Relaxed crystal structures

Y2RuGa (P4/mmm), relaxed in r2SCAN+rVV10:
{"group": "P4/mmm", "cell": {"a": 3.478, "c": 6.951}, "sites": [["Y", "2g", 0, 0, 0.234], ["Ru", "1c", 0.5, 0.5, 0], ["Ga", "1d", 0.5, 0.5, 0.5]]}

Pt5GaP (P4/mmm), relaxed in r2SCAN+rVV10:
{"group": "P4/mmm", "cell": {"a": 3.901, "c": 6.861}, "sites": [["Pt", "1a", 0, 0, 0], ["Pt", "4i", 0, 0.5, 0.29], ["Ga", "1c", 0.5, 0.5, 0], ["P", "1b", 0, 0, 0.5]]}

CsPt5GaP2 (P4/mmm), relaxed in r2SCAN+rVV10:
{"group": "P4/mmm", "cell": {"a": 3.887, "c": 11.291}, "sites": [["Pt", "1a", 0, 0, 0], ["Pt", "4i", 0, 0.5, 0.1813], ["Ga", "1c", 0.5, 0.5, 0], ["P", "2g", 0, 0, 0.2991], ["Cs", "1d", 0.5, 0.5, 0.5]]}

CsPt5GaSb2 (P4/mmm), relaxed in r2SCAN+rVV10:
{"group": "P4/mmm", "cell": {"a": 3.972, "c": 12.508}, "sites": [["Pt", "1a", 0, 0, 0], ["Pt", "4i", 0, 0.5, 0.1542], ["Ga", "1c", 0.5, 0.5, 0], ["Sb", "2g", 0, 0, 0.2924], ["Cs", "1d", 0.5, 0.5, 0.5]]}

CsPt5GaBi2 (P4/mmm), relaxed in r2SCAN+rVV10:
{"group": "P4/mmm", "cell": {"a": 3.972, "c": 12.92}, "sites": [["Pt", "1a", 0, 0, 0], ["Pt", "4i", 0, 0.5, 0.1476], ["Ga", "1c", 0.5, 0.5, 0], ["Bi", "2g", 0, 0, 0.2929], ["Cs", "1d", 0.5, 0.5, 0.5]]}

LaRu2Ga2B (P4/mmm), relaxed in r2SCAN+rVV10:
{"group": "P4/mmm", "cell": {"a": 4.186, "c": 5.603}, "sites": [["La", "1a", 0, 0, 0], ["Ru", "2e", 0, 0.5, 0.5], ["Ga", "2h", 0.5, 0.5, 0.2363], ["B", "1b", 0, 0, 0.5]]}

CsPt5GaPb2 (P4/mmm), relaxed in r2SCAN+rVV10:
{"group": "P4/mmm", "cell": {"a": 3.92, "c": 13.241}, "sites": [["Pt", "1a", 0, 0, 0], ["Pt", "4i", 0, 0.5, 0.1448], ["Ga", "1c", 0.5, 0.5, 0], ["Pb", "2g", 0, 0, 0.295], ["Cs", "1d", 0.5, 0.5, 0.5]]}

CsPt5GaTe2 (P4/mmm), relaxed in r2SCAN+rVV10:
{"group": "P4/mmm", "cell": {"a": 4.072, "c": 11.898}, "sites": [["Pt", "1a", 0, 0, 0], ["Pt", "4i", 0, 0.5, 0.1545], ["Ga", "1c", 0.5, 0.5, 0], ["Te", "2g", 0, 0, 0.2977], ["Cs", "1d", 0.5, 0.5, 0.5]]}

Cs2Pt5GaP2 (P4/mmm), relaxed in r2SCAN+rVV10:
{"group": "P4/mmm", "cell": {"a": 3.921, "c": 16.306}, "sites": [["Pt", "1a", 0, 0, 0], ["Pt", "4i", 0, 0.5, 0.1244], ["Ga", "1c", 0.5, 0.5, 0], ["P", "2g", 0, 0, 0.2051], ["Cs", "2h", 0.5, 0.5, 0.3281]]}

Cs2Pt5GaP2 (I4/mmm), no spin, relaxed in r2SCAN+rVV10:
{"group": "I4/mmm", "cell": {"a": 3.921, "c": 32.581}, "sites": [["Pt", "2a", 0, 0, 0], ["Pt", "8g", 0, 0.5, 0.0623], ["Ga", "2b", 0, 0, 0.5], ["P", "4e", 0, 0, 0.1027], ["Cs", "4e", 0, 0, 0.3358]]}
